Relaxed point defects in MgSnN2 (Pna21)

Each is one defect in a periodic cell, named by the atoms that it adds and removes. Nearby atoms may have rearranged, and its site needn't be the most stable one. Unless it was free, the lattice is the bulk crystal's, which may come from another functional.

One Mg vacancy (Mg15N32Sn16, net moment 2 μB), relaxed in r2SCAN:
63
Lattice="-5.9131 -6.878 5.4773 11.8263 0 0 11.8263 13.7559 0" pbc="T T T"
Mg 9.284 2.553 0.018
Sn 12.375 4.352 0.022
Sn 9.368 6.008 0.009
Sn 15.295 6.028 0.007
Sn 12.307 11.196 0.005
Sn 18.235 11.18 0.004
Sn 21.194 12.884 0.001
N 3.429 -0.854 2.073
N 9.317 -0.849 2.081
N 6.41 0.875 2.091
N 3.477 2.582 2.094
N 9.347 2.56 2.1
N 6.381 4.288 2.068
N 12.305 4.284 2.085
N 9.333 6.035 2.075
N 15.252 6.041 2.076
N 12.327 7.745 2.095
N 18.261 7.748 2.063
N 9.372 9.434 2.079
N 15.283 9.427 2.09
N 12.298 11.135 2.084
N 18.205 11.141 2.08
N 12.314 0.862 2.372
Mg 2.466 -2.589 2.723
Mg 8.378 -2.598 2.713
Mg -0.526 -0.921 2.708
Mg 5.425 -0.87 2.716
Sn 8.364 0.847 2.747
Sn 2.534 0.868 2.723
Mg 8.361 4.309 2.733
Mg 11.323 6.031 2.743
Sn 11.324 9.44 2.743
Sn 17.254 9.419 2.685
Sn 5.439 2.586 2.752
Sn 11.287 2.632 2.754
Mg 14.311 4.301 2.751
Mg 5.432 6.034 2.751
Sn 8.378 7.743 2.782
Sn 14.283 7.734 2.75
N 2.466 -6.056 4.823
N -3.257 -5.993 4.801
N -0.444 -4.268 4.817
N 5.304 -4.073 4.756
N 2.463 -2.561 4.827
N 8.391 -2.55 4.824
N -0.495 -0.876 4.817
N 5.416 -0.879 4.826
N 2.51 0.835 4.799
N 8.402 0.836 4.82
N 5.46 2.578 4.821
N 11.342 2.596 4.824
N 8.357 4.313 4.832
N 14.266 4.302 4.839
N 5.344 5.903 4.787
N 11.319 5.976 4.838
Mg 12.335 0.853 5.433
Mg 0.466 -6.034 5.462
Mg -2.439 -4.279 5.471
Sn 0.502 -2.57 5.474
Mg 6.409 0.861 5.472
Mg 3.459 2.584 5.462
Mg 9.337 2.586 5.464
Sn 9.342 6.021 5.468
